Relaxed surfaces of V2PO5 (I41/amd)

Miller indices refer to the conventional cell with roughly a = 5.4 Å, c = 12.4 Å. A slab's termination, or an adsorbate's site, needn't be the most stable one. Unless it was free, the lattice is the bulk crystal's, which may come from another functional.

A (001) slab with H added as an adsorbate (1 H, 80 O, 16 P and 32 V atoms, net moment 79 μB), relaxed in r2SCAN with the first 68 atoms held:
129
Lattice="10.7815 0 0 0 10.7815 0 0 0 26.9117" pbc="T T F"
O 1.312 1.23 6.533
O 6.703 1.23 6.533
V 0.135 2.695 6.537
V 5.526 2.695 6.537
O 1.312 4.161 6.533
O 6.703 4.161 6.533
O 1.383 6.62 6.533
O 6.774 6.62 6.533
V 2.56 8.086 6.537
V 7.951 8.086 6.537
O 1.383 9.552 6.533
O 6.774 9.552 6.533
P 1.348 0 7.44
P 6.738 0 7.44
P 1.348 5.391 7.44
P 6.738 5.391 7.44
O 4.146 2.695 7.644
O 9.537 2.695 7.644
O 3.94 8.086 7.644
O 9.331 8.086 7.644
O 2.623 0.01 8.315
O 8.013 0.01 8.315
O 0.073 5.401 8.315
O 2.623 5.38 8.315
O 5.464 5.401 8.315
O 8.013 5.38 8.315
O 0.073 10.771 8.315
O 5.464 10.771 8.315
V 4.028 1.319 9.108
V 9.419 1.319 9.108
V 4.028 4.071 9.108
V 9.419 4.071 9.108
V 4.058 6.71 9.108
V 9.448 6.71 9.108
V 4.058 9.462 9.108
V 9.448 9.462 9.108
O 2.612 2.695 9.794
O 8.002 2.695 9.794
O 0.084 8.086 9.794
O 5.475 8.086 9.794
O 0.031 2.695 9.86
O 5.422 2.695 9.86
O 2.664 8.086 9.86
O 8.055 8.086 9.86
O 4.043 0 10.65
O 9.434 0 10.65
O 4.043 5.391 10.65
O 9.434 5.391 10.65
P 1.342 2.695 10.66
P 6.733 2.695 10.66
P 1.354 8.086 10.66
P 6.744 8.086 10.66
O 1.356 1.409 11.496
O 6.746 1.409 11.496
O 1.356 3.981 11.496
O 6.746 3.981 11.496
O 1.34 6.8 11.496
O 6.73 6.8 11.496
O 1.34 9.372 11.496
O 6.73 9.372 11.496
V 0 0.004 12.206
V 5.391 0.004 12.206
V 0 5.387 12.206
V 2.695 5.395 12.206
V 5.391 5.387 12.206
V 8.086 5.395 12.206
V 2.695 10.778 12.206
V 8.086 10.778 12.206
O 4.033 1.409 12.914
O 9.424 1.409 12.917
O 4.033 3.981 12.913
O 9.423 3.981 12.917
O 4.053 6.8 12.914
O 9.445 6.8 12.917
O 4.053 9.372 12.914
O 9.445 9.372 12.917
P 4.043 2.695 13.749
P 4.04 8.086 13.75
O 6.738 0.001 13.761
P 9.433 2.695 13.753
O 1.346 5.394 13.763
O 6.738 5.39 13.76
P 9.432 8.086 13.754
O 1.346 10.778 13.762
O 5.353 2.695 14.55
O 2.726 8.086 14.544
O 8.119 8.086 14.548
O 2.771 2.696 14.61
O 8.161 2.695 14.616
O 10.741 2.695 14.557
O 5.308 8.086 14.617
O 10.699 8.086 14.624
V 1.356 1.32 15.302
V 6.745 1.321 15.305
V 1.356 4.07 15.303
V 6.746 4.071 15.304
V 1.339 6.71 15.309
V 6.726 6.711 15.302
V 1.339 9.462 15.308
V 6.726 9.461 15.304
O 2.766 0.02 16.079
O 8.16 0.016 16.087
O 2.765 5.37 16.082
O 5.314 5.404 16.085
O 8.16 5.376 16.085
O 10.71 5.408 16.094
O 5.315 10.768 16.088
O 10.71 10.764 16.092
O 1.244 2.694 16.767
O 6.607 2.697 16.769
O 1.478 8.087 16.762
O 6.856 8.085 16.767
P 9.433 0.001 16.966
P 4.038 5.41 16.959
P 9.432 5.388 16.965
P 4.037 10.766 16.96
O 4.002 6.67 17.816
O 3.997 9.512 17.825
O 4.078 1.204 17.883
O 9.473 1.232 17.869
V 5.22 2.699 17.869
V 10.654 2.694 17.886
O 4.082 4.196 17.89
O 9.47 4.153 17.863
O 9.386 6.612 17.877
V 8.225 8.084 17.886
O 9.389 9.554 17.872
V 2.779 8.088 17.968
H 2.044 8.081 19.441

A (001) slab (80 O, 16 P and 32 V atoms, net moment 80 μB), relaxed in r2SCAN with the first 68 atoms held:
128
Lattice="10.7815 0 0 0 10.7815 0 0 0 26.9117" pbc="T T F"
O 1.312 1.23 6.533
O 6.703 1.23 6.533
V 0.135 2.695 6.537
V 5.526 2.695 6.537
O 1.312 4.161 6.533
O 6.703 4.161 6.533
O 1.383 6.62 6.533
O 6.774 6.62 6.533
V 2.56 8.086 6.537
V 7.951 8.086 6.537
O 1.383 9.552 6.533
O 6.774 9.552 6.533
P 1.348 0 7.44
P 6.738 0 7.44
P 1.348 5.391 7.44
P 6.738 5.391 7.44
O 4.146 2.695 7.644
O 9.537 2.695 7.644
O 3.94 8.086 7.644
O 9.331 8.086 7.644
O 2.623 0.01 8.315
O 8.013 0.01 8.315
O 0.073 5.401 8.315
O 2.623 5.38 8.315
O 5.464 5.401 8.315
O 8.013 5.38 8.315
O 0.073 10.771 8.315
O 5.464 10.771 8.315
V 4.028 1.319 9.108
V 9.419 1.319 9.108
V 4.028 4.071 9.108
V 9.419 4.071 9.108
V 4.058 6.71 9.108
V 9.448 6.71 9.108
V 4.058 9.462 9.108
V 9.448 9.462 9.108
O 2.612 2.695 9.794
O 8.002 2.695 9.794
O 0.084 8.086 9.794
O 5.475 8.086 9.794
O 0.031 2.695 9.86
O 5.422 2.695 9.86
O 2.664 8.086 9.86
O 8.055 8.086 9.86
O 4.043 0 10.65
O 9.434 0 10.65
O 4.043 5.391 10.65
O 9.434 5.391 10.65
P 1.342 2.695 10.66
P 6.733 2.695 10.66
P 1.354 8.086 10.66
P 6.744 8.086 10.66
O 1.356 1.409 11.496
O 6.746 1.409 11.496
O 1.356 3.981 11.496
O 6.746 3.981 11.496
O 1.34 6.8 11.496
O 6.73 6.8 11.496
O 1.34 9.372 11.496
O 6.73 9.372 11.496
V 0 0.004 12.206
V 5.391 0.004 12.206
V 0 5.387 12.206
V 2.695 5.395 12.206
V 5.391 5.387 12.206
V 8.086 5.395 12.206
V 2.695 10.778 12.206
V 8.086 10.778 12.206
O 4.035 1.409 12.916
O 9.426 1.409 12.917
O 4.035 3.981 12.916
O 9.426 3.981 12.917
O 4.051 6.8 12.916
O 9.442 6.8 12.916
O 4.051 9.372 12.916
O 9.442 9.372 12.916
O 1.347 -0.001 13.761
O 6.738 0 13.761
P 4.047 2.695 13.752
P 9.438 2.695 13.752
O 1.347 5.391 13.761
O 6.738 5.391 13.761
P 4.036 8.086 13.752
P 9.428 8.086 13.751
O 2.724 8.086 14.549
O 8.116 8.086 14.55
O 2.776 2.695 14.615
O 5.357 2.695 14.554
O 8.167 2.695 14.616
O 10.748 2.695 14.554
O 5.305 8.086 14.619
O 10.697 8.086 14.617
V 1.362 1.318 15.305
V 6.752 1.319 15.304
V 1.361 4.072 15.305
V 6.752 4.072 15.304
V 1.332 6.71 15.305
V 6.723 6.71 15.304
V 1.332 9.462 15.305
V 6.723 9.462 15.304
O 2.769 0.01 16.094
O 8.16 0.01 16.094
O 2.769 5.381 16.095
O 5.318 5.401 16.095
O 8.16 5.381 16.094
O 10.709 5.402 16.098
O 5.319 10.771 16.096
O 10.709 10.77 16.098
O 1.246 2.695 16.767
O 6.637 2.695 16.769
O 1.45 8.086 16.764
O 6.841 8.086 16.766
P 9.433 0 16.971
P 4.043 5.392 16.97
P 9.433 5.391 16.971
P 4.043 10.78 16.97
O 4.079 1.23 17.876
O 9.468 1.23 17.876
V 5.255 2.695 17.873
V 10.647 2.695 17.875
O 4.079 4.16 17.876
O 9.468 4.161 17.876
O 4.008 6.621 17.877
O 9.396 6.621 17.878
V 2.826 8.086 17.881
V 8.218 8.086 17.879
O 4.008 9.551 17.876
O 9.396 9.552 17.878
